Relaxed structures from a DFT study of interstitial H near the interface of pseudomorphic Si0.75Ge0.25 on Si(001)

They can include metastable forms and reference structures, such as a clean host or a free molecule. Learned potentials proposed many of the starting structures, and made any amorphous part.

A periodic cell (Ge30HSi210, net moment 1 μB), relaxed in r2SCAN:
241
Lattice="12.174 0 0 0 12.174 0 0 0 32.9198" pbc="T T T"
Si 7.914 0.598 0.692
Si 11.562 1.852 0.697
Si 3.036 3.031 0.714
Si 6.679 4.285 0.693
Ge 10.343 5.474 0.718
Si 1.829 6.683 0.712
Si 5.469 7.924 0.71
Ge 9.121 9.134 0.717
Ge 0.628 10.308 0.694
Si 4.268 11.563 0.718
Ge 0.013 0.023 2.09
Si 3.659 1.213 2.082
Ge 7.309 2.441 2.085
Si 10.968 3.631 2.108
Si 2.407 4.848 2.064
Si 6.105 6.106 2.057
Si 9.75 7.307 2.121
Si 1.23 8.478 2.11
Si 4.857 9.736 2.089
Si 8.473 10.976 2.09
Ge 4.25 5.492 3.44
Si 7.911 6.705 3.438
Si 1.865 0.605 3.467
Si 5.47 1.793 3.462
Si 9.163 3.026 3.477
Si 0.604 4.271 3.461
Si 11.581 7.89 3.476
Si 3.041 9.131 3.467
Si 6.672 10.348 3.461
Ge 10.308 11.563 3.497
Si 3.613 7.313 4.841
Si 7.296 8.511 4.79
Si 10.975 9.704 4.828
Si 2.467 10.968 4.824
Si 6.09 12.172 4.838
Si 9.723 1.238 4.891
Ge 1.213 2.429 4.866
Ge 4.871 3.621 4.876
Ge 8.533 4.873 4.853
Si 0.006 6.072 4.856
Si 7.891 0.632 6.219
Si 10.384 5.457 6.249
Si 1.825 6.675 6.224
Ge 5.481 7.877 6.204
Ge 9.136 9.071 6.199
Ge 0.622 10.358 6.22
Si 4.264 11.606 6.199
Si 11.54 1.816 6.265
Si 3.033 3.041 6.281
Si 6.709 4.246 6.261
Si 0.002 0.017 7.637
Si 3.66 1.215 7.615
Si 7.308 2.43 7.615
Si 10.965 3.64 7.63
Si 2.432 4.869 7.621
Si 6.083 6.045 7.622
Si 9.725 7.241 7.614
Si 1.212 8.49 7.581
Ge 4.885 9.777 7.597
Ge 8.539 10.964 7.606
Si 1.837 0.617 8.983
Si 5.481 1.841 8.974
Si 9.136 3.016 8.984
Si 0.617 4.254 8.996
Si 4.266 5.435 8.984
Si 7.909 6.64 8.97
Ge 11.559 7.903 8.997
Ge 3.01 9.133 8.996
Si 6.714 10.345 8.996
Si 10.377 11.558 9.012
Si 1.256 2.437 10.35
Si 8.502 4.83 10.338
Ge 6.12 0.015 10.372
Si 9.732 1.192 10.352
Si 4.873 3.632 10.373
Si 0.03 6.064 10.377
Ge 3.665 7.258 10.402
Ge 7.32 8.495 10.371
Si 10.956 9.748 10.403
Si 2.382 10.974 10.368
Ge 11.59 1.768 11.723
Si 3.05 3.037 11.746
Si 6.708 4.235 11.727
Ge 10.327 5.495 11.728
Si 7.956 0.614 11.78
Si 1.815 6.658 11.781
Si 5.505 7.862 11.786
Si 9.143 9.148 11.773
Si 0.61 10.329 11.76
Ge 4.225 11.566 11.757
Si 3.615 1.228 13.143
Si 7.328 2.44 13.117
Ge 10.95 3.624 13.144
Si 2.454 4.847 13.133
Si 6.129 6.039 13.122
Si 9.706 7.326 13.136
Si 1.245 8.51 13.112
Si 8.532 10.958 13.148
Ge 4.883 9.7 13.176
Si 0.011 12.118 13.156
Si 1.829 0.555 14.511
Ge 5.484 1.814 14.516
Si 9.096 3.063 14.529
Si 0.642 4.211 14.48
Si 4.304 5.438 14.476
Si 7.914 6.692 14.52
Ge 11.563 7.946 14.503
Si 3.018 9.091 14.542
Si 6.733 10.347 14.545
Si 10.354 11.548 14.514
Si 3.73 7.26 15.828
Ge 9.717 1.216 15.906
Ge 1.23 2.399 15.91
Si 4.882 3.663 15.91
Si 8.519 4.881 15.902
Ge 12.155 6.017 15.861
Si 7.314 8.514 15.898
Si 10.94 9.764 15.923
Si 2.438 10.926 15.899
Si 6.089 12.139 15.917
Si 1.982 6.365 17.053
Si 7.878 0.594 17.301
Si 11.544 1.858 17.308
Si 3.093 2.997 17.285
Si 6.703 4.264 17.271
Si 10.323 5.475 17.298
Si 5.488 7.901 17.265
Si 9.121 9.138 17.278
Si 0.576 10.441 17.263
Si 4.26 11.533 17.266
H 1.567 7.625 17.966
Si 3.671 1.178 18.644
Si 7.296 2.438 18.642
Si 6.093 6.085 18.637
Si 9.731 7.318 18.638
Si 4.865 9.721 18.631
Si 12.154 0.048 18.663
Si 10.938 3.671 18.662
Si 2.474 4.779 18.67
Si 8.506 10.954 18.655
Si 1.094 8.874 18.901
Si 1.827 0.624 20.01
Si 5.478 1.826 20.011
Si 9.116 3.048 20.015
Si 0.6 4.273 20.009
Si 4.272 5.487 20.011
Si 7.909 6.706 20.008
Si 6.68 10.345 20.011
Si 10.333 11.572 20.015
Si 11.498 7.938 20.069
Si 3.074 9.189 20.07
Si 6.084 0.004 21.375
Si 9.727 1.224 21.376
Si 1.215 2.449 21.371
Si 4.868 3.657 21.372
Si 8.514 4.878 21.37
Si 0.001 6.097 21.375
Si 3.64 7.307 21.373
Si 7.292 8.527 21.377
Si 10.918 9.767 21.411
Si 2.44 11.002 21.409
Si 7.905 0.613 22.739
Si 11.56 1.833 22.73
Si 3.04 3.059 22.734
Si 6.691 4.269 22.735
Si 10.342 5.486 22.73
Si 1.819 6.709 22.74
Si 5.467 7.92 22.735
Si 0.601 10.362 22.741
Si 9.097 9.148 22.762
Si 4.267 11.598 22.76
Si 12.166 0.012 24.101
Si 3.651 1.245 24.111
Si 7.298 2.442 24.096
Si 10.951 3.66 24.093
Si 2.429 4.881 24.096
Si 6.079 6.094 24.095
Si 9.731 7.311 24.096
Si 1.209 8.535 24.1
Si 4.863 9.75 24.098
Si 8.501 10.972 24.117
Si 1.82 0.623 25.459
Si 5.476 1.843 25.465
Si 9.126 3.049 25.454
Si 0.603 4.27 25.455
Si 4.255 5.487 25.456
Si 7.907 6.699 25.455
Si 11.557 7.92 25.456
Si 3.037 9.142 25.456
Si 6.679 10.357 25.469
Si 10.34 11.575 25.462
Si 6.073 0.01 26.824
Si 9.733 1.227 26.822
Si 1.212 2.446 26.819
Si 4.866 3.664 26.822
Si 8.514 4.872 26.817
Si 12.167 6.094 26.817
Si 3.647 7.313 26.813
Si 7.301 8.526 26.817
Si 10.951 9.746 26.817
Si 2.429 10.968 26.816
Si 7.904 0.614 28.179
Si 11.562 1.835 28.181
Si 3.041 3.052 28.178
Si 6.69 4.265 28.182
Si 10.341 5.479 28.175
Si 1.823 6.703 28.173
Si 5.475 7.915 28.172
Si 9.126 9.136 28.178
Si 0.606 10.354 28.174
Si 4.25 11.574 28.183
Si 0 0.006 29.535
Si 3.646 1.227 29.543
Si 7.295 2.436 29.541
Si 10.952 3.658 29.545
Si 2.433 4.878 29.535
Si 6.077 6.09 29.537
Si 9.731 7.304 29.532
Si 1.217 8.529 29.535
Si 4.868 9.74 29.529
Si 8.517 10.963 29.538
Si 1.823 0.612 30.901
Si 5.471 1.829 30.908
Si 9.121 3.041 30.899
Si 0.613 4.267 30.897
Si 4.253 5.482 30.904
Si 7.901 6.699 30.89
Si 11.561 7.91 30.883
Si 3.051 9.127 30.894
Si 6.689 10.351 30.893
Si 10.348 11.575 30.891
Si 8.493 4.868 32.244
Si 7.274 8.517 32.248
Si 10.951 9.736 32.226
Si 2.47 10.961 32.245
Si 9.74 1.219 32.264
Si 1.216 2.439 32.26
Si 4.854 3.655 32.269
Si 0.017 6.099 32.251
Si 3.648 7.305 32.271
Si 6.084 12.172 32.263

A periodic cell (Ge30HSi210, net moment 1 μB), relaxed in r2SCAN:
241
Lattice="12.174 0 0 0 12.174 0 0 0 32.9198" pbc="T T T"
Si 7.915 0.597 0.691
Si 11.564 1.851 0.695
Si 3.038 3.029 0.712
Si 6.68 4.284 0.692
Ge 10.343 5.473 0.717
Si 1.829 6.682 0.711
Si 5.47 7.923 0.708
Ge 9.122 9.132 0.716
Ge 0.629 10.306 0.693
Si 4.269 11.562 0.717
Ge 0.013 0.022 2.088
Si 3.659 1.212 2.081
Ge 7.311 2.44 2.084
Si 10.969 3.63 2.106
Si 2.408 4.846 2.062
Si 6.106 6.105 2.056
Si 9.751 7.306 2.12
Si 1.231 8.477 2.109
Si 4.857 9.734 2.088
Si 8.474 10.975 2.089
Ge 4.25 5.491 3.438
Si 7.912 6.705 3.437
Si 1.864 0.604 3.467
Si 5.471 1.792 3.46
Si 9.164 3.024 3.475
Si 0.606 4.269 3.458
Si 11.582 7.889 3.476
Si 3.041 9.13 3.466
Si 6.672 10.346 3.46
Ge 10.308 11.562 3.496
Si 3.614 7.312 4.839
Si 7.297 8.511 4.79
Si 10.975 9.704 4.828
Si 2.467 10.967 4.824
Si 6.088 12.169 4.836
Si 9.722 1.237 4.89
Ge 1.212 2.428 4.866
Ge 4.871 3.62 4.873
Ge 8.534 4.872 4.851
Si 0.008 6.07 4.852
Si 7.889 0.629 6.217
Si 10.387 5.454 6.244
Si 1.826 6.674 6.222
Ge 5.482 7.876 6.202
Ge 9.138 9.072 6.2
Ge 0.622 10.358 6.221
Si 4.263 11.606 6.198
Si 11.538 1.816 6.266
Si 3.033 3.04 6.279
Si 6.71 4.244 6.257
Si 0.003 0.018 7.638
Si 3.659 1.215 7.615
Si 7.304 2.426 7.611
Si 10.961 3.639 7.631
Si 2.433 4.867 7.618
Si 6.084 6.043 7.618
Si 9.73 7.237 7.609
Si 1.212 8.489 7.58
Ge 4.885 9.776 7.594
Ge 8.541 10.967 7.608
Si 1.837 0.618 8.985
Si 5.48 1.842 8.975
Si 9.127 3.012 8.983
Si 0.617 4.252 8.992
Si 4.267 5.431 8.981
Si 7.915 6.633 8.961
Ge 11.559 7.902 8.995
Ge 3.011 9.132 8.994
Si 6.714 10.344 8.993
Si 10.379 11.562 9.016
Si 8.486 4.821 10.337
Ge 6.122 0.015 10.37
Si 9.734 1.198 10.36
Si 1.256 2.441 10.353
Si 4.87 3.632 10.377
Si 0.029 6.06 10.373
Ge 3.666 7.254 10.396
Ge 7.329 8.488 10.355
Si 10.956 9.747 10.401
Si 2.385 10.974 10.367
Ge 11.593 1.783 11.736
Si 6.693 4.24 11.745
Ge 10.32 5.477 11.71
Si 7.956 0.615 11.781
Si 3.048 3.041 11.752
Si 1.815 6.655 11.778
Si 5.52 7.85 11.765
Si 9.142 9.145 11.767
Si 0.613 10.326 11.756
Ge 4.228 11.565 11.755
Si 3.616 1.228 13.14
Si 7.326 2.439 13.121
Si 2.449 4.85 13.144
Si 6.1 6.047 13.146
Si 9.688 7.3 13.104
Si 1.246 8.505 13.106
Ge 4.913 9.686 13.145
Si 8.536 10.958 13.146
Si 0.016 12.119 13.148
Ge 10.957 3.641 13.168
Si 1.827 0.559 14.505
Ge 5.479 1.817 14.519
Si 9.096 3.061 14.534
Si 0.648 4.236 14.516
Si 4.271 5.46 14.516
Si 7.907 6.69 14.516
Ge 11.549 7.89 14.459
Si 3.059 9.066 14.502
Si 6.738 10.347 14.541
Si 10.363 11.549 14.507
Si 2.503 10.908 15.825
Ge 9.716 1.206 15.908
Ge 1.238 2.398 15.916
Si 4.877 3.666 15.915
Si 8.512 4.882 15.902
Ge 0.02 6.051 15.919
Si 3.669 7.275 15.895
Si 7.32 8.514 15.895
Si 10.917 9.708 15.852
Si 6.085 12.141 15.916
Si 0.723 10.021 17.016
Si 7.873 0.601 17.301
Si 11.528 1.911 17.301
Si 3.085 3.03 17.293
Si 6.697 4.272 17.275
Si 10.313 5.495 17.288
Si 1.88 6.646 17.292
Si 5.49 7.907 17.257
Si 9.129 9.138 17.276
Si 4.257 11.538 17.271
H 0.327 11.278 17.955
Si 3.662 1.198 18.637
Si 7.292 2.445 18.646
Si 6.088 6.093 18.638
Si 9.73 7.324 18.643
Si 1.251 8.447 18.647
Si 4.875 9.724 18.633
Si 8.51 10.958 18.644
Si 10.93 3.704 18.667
Si 2.455 4.835 18.661
Si 12.056 0.336 18.916
Si 5.473 1.827 20.012
Si 9.113 3.05 20.018
Si 0.607 4.275 20.014
Si 4.27 5.482 20.013
Si 7.908 6.707 20.006
Si 11.563 7.921 19.998
Si 3.049 9.14 20.002
Si 6.69 10.346 20.008
Si 1.865 0.667 20.073
Si 10.277 11.583 20.076
Si 6.082 0.003 21.372
Si 9.701 1.243 21.412
Si 1.223 2.478 21.41
Si 4.869 3.657 21.377
Si 8.512 4.88 21.373
Si 0.001 6.102 21.371
Si 3.65 7.312 21.368
Si 7.3 8.526 21.373
Si 10.959 9.741 21.374
Si 2.43 10.958 21.372
Si 11.559 1.837 22.741
Si 6.691 4.268 22.738
Si 10.346 5.485 22.728
Si 1.826 6.71 22.733
Si 5.474 7.921 22.734
Si 9.127 9.135 22.733
Si 0.605 10.358 22.736
Si 4.256 11.574 22.732
Si 7.883 0.622 22.762
Si 3.05 3.076 22.76
Si 12.168 0.01 24.098
Si 3.647 1.228 24.096
Si 7.286 2.448 24.113
Si 10.951 3.663 24.099
Si 2.435 4.896 24.111
Si 6.081 6.095 24.096
Si 9.736 7.308 24.093
Si 1.215 8.532 24.096
Si 4.866 9.747 24.093
Si 8.517 10.961 24.098
Si 1.822 0.618 25.455
Si 5.465 1.835 25.466
Si 9.125 3.049 25.458
Si 0.605 4.272 25.458
Si 4.26 5.494 25.465
Si 7.911 6.699 25.453
Si 11.562 7.919 25.454
Si 3.041 9.141 25.455
Si 6.691 10.351 25.456
Si 10.344 11.571 25.457
Si 6.082 0.004 26.817
Si 9.736 1.223 26.819
Si 1.214 2.444 26.816
Si 4.86 3.66 26.821
Si 8.514 4.872 26.818
Si 12.169 6.095 26.819
Si 3.651 7.318 26.819
Si 7.303 8.524 26.815
Si 10.954 9.744 26.816
Si 2.433 10.966 26.814
Si 7.907 0.611 28.176
Si 11.564 1.833 28.177
Si 3.039 3.051 28.18
Si 6.688 4.261 28.178
Si 10.342 5.478 28.176
Si 1.825 6.704 28.175
Si 5.479 7.916 28.175
Si 9.128 9.135 28.176
Si 0.609 10.352 28.173
Si 4.257 11.57 28.178
Si 0.003 0.004 29.533
Si 3.65 1.224 29.539
Si 7.296 2.433 29.538
Si 10.953 3.656 29.543
Si 2.432 4.877 29.536
Si 6.077 6.086 29.535
Si 9.731 7.304 29.532
Si 1.219 8.528 29.535
Si 4.872 9.74 29.531
Si 8.52 10.961 29.537
Si 1.827 0.609 30.898
Si 5.473 1.827 30.906
Si 9.123 3.04 30.897
Si 0.612 4.266 30.897
Si 4.254 5.48 30.903
Si 7.901 6.697 30.889
Si 11.562 7.909 30.883
Si 3.052 9.126 30.894
Si 6.691 10.351 30.894
Si 10.351 11.573 30.89
Si 8.495 4.866 32.242
Si 7.275 8.515 32.247
Si 10.953 9.735 32.225
Si 2.472 10.96 32.244
Si 9.742 1.217 32.263
Si 1.219 2.437 32.258
Si 4.856 3.653 32.267
Si 0.017 6.097 32.25
Si 3.648 7.304 32.27
Si 6.086 12.171 32.263

A periodic cell (Ge30HSi210, charge +1), relaxed in HSE06:
241
Lattice="12.174 0 0 0 12.174 0 0 0 32.9198" pbc="T T T"
Si 7.915 0.599 0.686
Si 11.564 1.855 0.691
Si 3.038 3.032 0.71
Si 6.679 4.288 0.688
Ge 10.344 5.475 0.714
Si 1.83 6.684 0.708
Si 5.469 7.927 0.705
Ge 9.12 9.136 0.713
Ge 0.63 10.308 0.69
Si 4.27 11.565 0.715
Ge 0.013 0.027 2.086
Si 3.66 1.216 2.078
Ge 7.31 2.445 2.08
Si 10.969 3.633 2.104
Si 2.405 4.85 2.058
Si 6.106 6.111 2.051
Si 9.752 7.311 2.119
Si 1.231 8.479 2.107
Si 4.856 9.74 2.085
Si 8.47 10.981 2.086
Ge 4.248 5.5 3.433
Si 7.911 6.713 3.432
Si 1.865 0.613 3.464
Si 5.468 1.799 3.458
Si 9.164 3.032 3.474
Si 0.602 4.279 3.456
Si 11.582 7.896 3.473
Si 3.039 9.139 3.462
Si 6.668 10.357 3.457
Ge 10.305 11.572 3.495
Si 6.088 0.007 4.835
Ge 8.532 4.882 4.849
Si 3.609 7.323 4.835
Si 7.295 8.52 4.782
Si 10.974 9.712 4.824
Si 2.468 10.978 4.819
Si 9.719 1.248 4.892
Ge 1.207 2.438 4.865
Ge 4.868 3.629 4.872
Si 0.004 6.081 4.852
Si 7.884 0.647 6.218
Si 10.383 5.469 6.247
Si 1.821 6.687 6.218
Ge 5.479 7.888 6.197
Ge 9.134 9.082 6.196
Ge 0.62 10.374 6.217
Si 4.261 11.623 6.194
Si 11.532 1.831 6.268
Si 3.027 3.056 6.279
Si 6.706 4.257 6.258
Si 12.172 0.035 7.638
Si 3.653 1.232 7.611
Si 7.301 2.445 7.614
Si 10.956 3.657 7.633
Si 2.427 4.885 7.617
Si 6.079 6.058 7.617
Si 9.72 7.251 7.613
Si 1.207 8.503 7.575
Ge 4.882 9.792 7.591
Ge 8.539 10.981 7.606
Si 1.832 0.639 8.982
Si 5.471 1.865 8.969
Si 9.122 3.038 8.988
Si 0.611 4.275 8.991
Si 4.261 5.453 8.977
Si 7.901 6.652 8.967
Ge 11.553 7.922 8.995
Ge 3.004 9.151 8.992
Si 6.71 10.361 8.993
Si 10.374 11.582 9.017
Si 1.254 2.465 10.346
Si 8.482 4.849 10.348
Ge 6.109 0.036 10.361
Si 9.727 1.22 10.356
Si 4.867 3.658 10.369
Si 0.025 6.082 10.376
Ge 3.658 7.276 10.399
Ge 7.313 8.507 10.369
Si 10.948 9.769 10.403
Si 2.373 10.995 10.364
Ge 11.587 1.811 11.728
Si 3.045 3.075 11.741
Si 6.684 4.265 11.746
Ge 10.317 5.516 11.726
Si 7.94 0.644 11.768
Si 1.808 6.677 11.782
Si 5.497 7.876 11.789
Si 9.134 9.167 11.771
Si 0.603 10.351 11.755
Ge 4.217 11.585 11.753
Si 3.62 1.265 13.121
Si 7.319 2.463 13.117
Si 2.448 4.875 13.143
Si 9.692 7.344 13.135
Si 1.238 8.533 13.105
Si 8.503 10.984 13.125
Si 0.005 12.146 13.141
Ge 10.953 3.668 13.169
Si 6.095 6.068 13.154
Ge 4.878 9.717 13.178
Si 1.827 0.616 14.475
Ge 5.475 1.837 14.52
Si 9.086 3.087 14.529
Si 0.647 4.27 14.513
Si 4.264 5.481 14.522
Si 7.904 6.708 14.524
Ge 11.561 7.95 14.495
Si 3.011 9.099 14.54
Si 6.729 10.364 14.549
Si 10.321 11.595 14.472
Si 2.479 10.989 15.836
Ge 9.702 1.235 15.904
Ge 1.231 2.432 15.914
Si 4.875 3.686 15.92
Si 8.505 4.896 15.905
Ge 0.005 6.077 15.929
Si 3.671 7.299 15.907
Si 7.314 8.527 15.899
Si 10.872 9.79 15.854
Si 6.083 12.157 15.919
Si 0.502 10.672 17.045
Si 7.872 0.601 17.305
Si 11.541 1.868 17.302
Si 3.089 3.028 17.296
Si 6.698 4.274 17.28
Si 10.316 5.468 17.294
Si 1.896 6.61 17.289
Si 5.494 7.909 17.267
Si 9.12 9.141 17.288
Si 4.258 11.554 17.279
H 0.892 9.371 17.872
Si 3.673 1.203 18.65
Si 7.296 2.443 18.648
Si 6.093 6.09 18.646
Si 9.733 7.304 18.638
Si 4.879 9.726 18.631
Si 12.148 0.07 18.689
Si 10.938 3.67 18.672
Si 2.465 4.814 18.684
Si 8.504 10.956 18.654
Si 1.328 8.22 18.881
Si 1.846 0.61 20.014
Si 5.486 1.821 20.02
Si 9.12 3.035 20.021
Si 0.608 4.247 20.021
Si 4.283 5.469 20.025
Si 7.914 6.697 20.014
Si 6.688 10.34 20.018
Si 10.329 11.552 20.017
Si 11.519 7.867 20.069
Si 3.112 9.133 20.073
Si 9.735 1.21 21.381
Si 1.218 2.425 21.384
Si 4.877 3.642 21.386
Si 8.519 4.865 21.376
Si 0.001 6.048 21.413
Si 3.677 7.276 21.41
Si 7.304 8.517 21.379
Si 10.96 9.74 21.388
Si 2.432 10.961 21.391
Si 6.09 12.169 21.378
Si 7.914 0.597 22.742
Si 11.564 1.815 22.739
Si 3.046 3.04 22.74
Si 6.701 4.253 22.744
Si 9.129 9.124 22.741
Si 0.611 10.342 22.748
Si 4.267 11.565 22.742
Si 10.337 5.457 22.755
Si 1.83 6.689 22.753
Si 5.497 7.904 22.759
Si 3.653 1.215 24.101
Si 7.309 2.425 24.1
Si 10.956 3.635 24.108
Si 2.437 4.86 24.106
Si 6.096 6.074 24.111
Si 9.741 7.297 24.101
Si 1.219 8.516 24.106
Si 4.872 9.736 24.101
Si 8.524 10.95 24.104
Si -0.001 12.17 24.105
Si 1.827 0.607 25.46
Si 5.48 1.821 25.457
Si 9.13 3.03 25.465
Si 0.609 4.255 25.462
Si 4.264 5.471 25.462
Si 7.92 6.687 25.466
Si 11.565 7.907 25.462
Si 3.047 9.129 25.46
Si 6.697 10.342 25.461
Si 10.348 11.559 25.464
Si 9.74 1.21 26.827
Si 1.219 2.432 26.822
Si 4.872 3.645 26.818
Si 8.524 4.858 26.822
Si 0 6.081 26.821
Si 3.653 7.3 26.815
Si 7.307 8.516 26.818
Si 10.958 9.734 26.821
Si 2.437 10.955 26.817
Si 6.086 12.169 26.818
Si 7.909 0.603 28.179
Si 11.568 1.825 28.182
Si 3.047 3.041 28.177
Si 6.694 4.253 28.179
Si 10.347 5.469 28.179
Si 1.828 6.695 28.175
Si 5.48 7.906 28.171
Si 9.131 9.129 28.179
Si 0.612 10.345 28.175
Si 4.26 11.564 28.178
Si 3.654 1.218 29.539
Si 7.3 2.428 29.54
Si 10.958 3.649 29.545
Si 2.438 4.87 29.533
Si 6.08 6.08 29.533
Si 9.734 7.297 29.531
Si 1.222 8.522 29.534
Si 4.873 9.732 29.527
Si 8.521 10.955 29.539
Si 0.007 12.172 29.534
Si 1.829 0.607 30.897
Si 5.475 1.825 30.906
Si 9.125 3.037 30.896
Si 0.618 4.263 30.895
Si 4.256 5.478 30.901
Si 7.902 6.695 30.886
Si 11.564 7.906 30.88
Si 3.055 9.123 30.891
Si 6.691 10.347 30.892
Si 10.352 11.572 30.889
Si 8.495 4.865 32.238
Si 0.02 6.097 32.246
Si 7.274 8.513 32.243
Si 10.954 9.734 32.22
Si 2.476 10.959 32.241
Si 9.744 1.217 32.261
Si 1.221 2.436 32.256
Si 4.856 3.653 32.265
Si 3.65 7.303 32.268
Si 6.087 12.169 32.26
